Relaxed structures from a DFT study of Zr at the coincidence interface of Cu(111) with Ta-terminated trigonal Ta2N(0001)

They can include metastable forms and reference structures, such as a clean host or a free molecule. Learned potentials proposed many of the starting structures, and made any amorphous part.

A slab (Cu91N18Ta36Zr, net moment 1.9 μB), relaxed in r2SCAN with the first 31 atoms held:
146
Lattice="8.849 2.1896 0 -6.3207 6.5687 0 0 0 35.14" pbc="T T F"
N -0.431 1.711 12.709
N 2.533 2.427 12.674
N 5.499 3.151 12.709
N -2.539 3.864 12.709
N 0.419 4.607 12.664
N 3.376 5.342 12.664
N -4.642 6.074 12.674
N -1.684 6.795 12.674
N 1.262 7.536 12.664
Ta 1.276 1.212 13.966
Ta 4.213 1.922 13.966
Ta 7.211 2.633 14.022
Ta -0.839 3.453 14.022
Ta 2.1 4.133 13.972
Ta 5.005 4.83 14.022
Ta -2.961 5.592 13.966
Ta 0.01 6.317 13.972
Ta 2.946 7.035 13.972
Cu 0.289 0.513 16.234
Cu 1.651 2.758 16.191
Cu 4.101 3.126 16.234
Cu 0.535 4.931 16.152
Cu -4.488 5.143 16.191
Cu -1.862 5.087 16.234
Cu 3.038 5.28 16.152
Cu -3.371 7.288 16.15
Cu 1.484 7.273 16.152
Cu -0.956 7.393 16.191
Cu -0.789 2.671 16.403
Cu 6.509 2.981 16.403
Cu 5.657 5.264 16.403
Zr 0.007 6.315 4.274
Ta 0.841 2.909 6.479
Ta 3.795 3.641 6.493
Ta 6.741 4.37 6.488
Ta -1.26 5.102 6.469
Ta 1.679 5.831 6.476
Ta 4.636 6.558 6.493
Ta -3.373 7.289 6.48
Ta -0.42 8.013 6.471
Ta 2.528 8.751 6.48
N -0.417 1.691 7.775
N 2.524 2.418 7.774
N 5.474 3.179 7.784
N -2.546 3.862 7.783
N 0.419 4.611 7.78
N 3.399 5.335 7.784
N -4.637 6.079 7.774
N -1.684 6.802 7.779
N 1.262 7.534 7.781
Ta 1.264 1.208 9.047
Ta 4.213 1.941 9.047
Ta -0.845 3.392 9.05
Ta 2.112 4.125 9.049
Ta -2.953 5.584 9.046
Ta 2.953 7.046 9.049
Ta 7.162 2.671 9.05
Ta 5.057 4.857 9.072
Ta -0.001 6.314 9.051
Ta 0.839 2.905 11.399
Ta 3.795 3.632 11.407
Ta 6.745 4.367 11.426
Ta -1.27 5.096 11.402
Ta 1.686 5.827 11.392
Ta 4.64 6.558 11.405
Ta -3.371 7.287 11.391
Ta -0.422 8.023 11.401
Ta 2.53 8.753 11.399
Cu 2.962 2.17 18.296
Cu 7.943 2.167 18.339
Cu -0.801 4.317 18.34
Cu 1.741 4.351 18.255
Cu 4.237 4.428 18.339
Cu 0.381 6.517 18.255
Cu -4.634 6.569 18.297
Cu -2.118 6.55 18.297
Cu 2.936 6.612 18.256
Cu 0.467 2.125 18.389
Cu 5.411 2.166 18.389
Cu -3.347 4.431 18.39
Cu 6.743 4.367 18.468
Cu 1.685 5.822 20.332
Cu -0.831 1.434 20.44
Cu 1.703 1.437 20.412
Cu 4.199 1.431 20.412
Cu -2.105 3.649 20.44
Cu 0.439 3.633 20.392
Cu 2.953 3.63 20.372
Cu 5.464 3.628 20.439
Cu -3.375 5.841 20.413
Cu -0.847 5.82 20.373
Cu 4.204 5.838 20.392
Cu 0.413 7.996 20.391
Cu 2.949 8.017 20.373
Cu 0.42 5.091 22.439
Cu 2.941 5.085 22.438
Cu 1.686 7.27 22.437
Cu 0.425 0.7 22.472
Cu -0.841 2.899 22.476
Cu 1.684 2.897 22.46
Cu 4.202 2.893 22.473
Cu 6.74 2.89 22.475
Cu -4.639 5.087 22.46
Cu -2.108 5.096 22.473
Cu 5.471 5.088 22.476
Cu -3.374 7.276 22.485
Cu -0.846 7.274 22.461
Cu 0.417 2.165 24.531
Cu 2.941 2.168 24.536
Cu 5.47 2.167 24.531
Cu 8.002 2.161 24.525
Cu -3.376 4.358 24.531
Cu -0.845 4.36 24.524
Cu 1.678 4.358 24.515
Cu 4.203 4.358 24.524
Cu 6.737 4.356 24.532
Cu -4.639 6.543 24.536
Cu -2.11 6.549 24.536
Cu 0.417 6.546 24.515
Cu 2.944 6.544 24.515
Cu -0.851 1.427 26.584
Cu 1.677 1.428 26.59
Cu 4.205 1.431 26.59
Cu -2.112 3.62 26.584
Cu 0.414 3.619 26.581
Cu 2.938 3.62 26.584
Cu 5.467 3.621 26.584
Cu -3.377 5.808 26.591
Cu -0.848 5.81 26.584
Cu 1.677 5.809 26.577
Cu 4.204 5.81 26.582
Cu 0.414 7.998 26.582
Cu 2.942 7.996 26.584
Cu 0.412 0.696 28.628
Cu -0.851 2.886 28.624
Cu 1.676 2.887 28.627
Cu 4.205 2.888 28.627
Cu 6.733 2.887 28.624
Cu -4.643 5.075 28.628
Cu -2.113 5.077 28.627
Cu 0.415 5.076 28.623
Cu 2.941 5.077 28.624
Cu 5.47 5.078 28.625
Cu -3.379 7.266 28.632
Cu -0.85 7.267 28.626
Cu 1.677 7.265 28.623
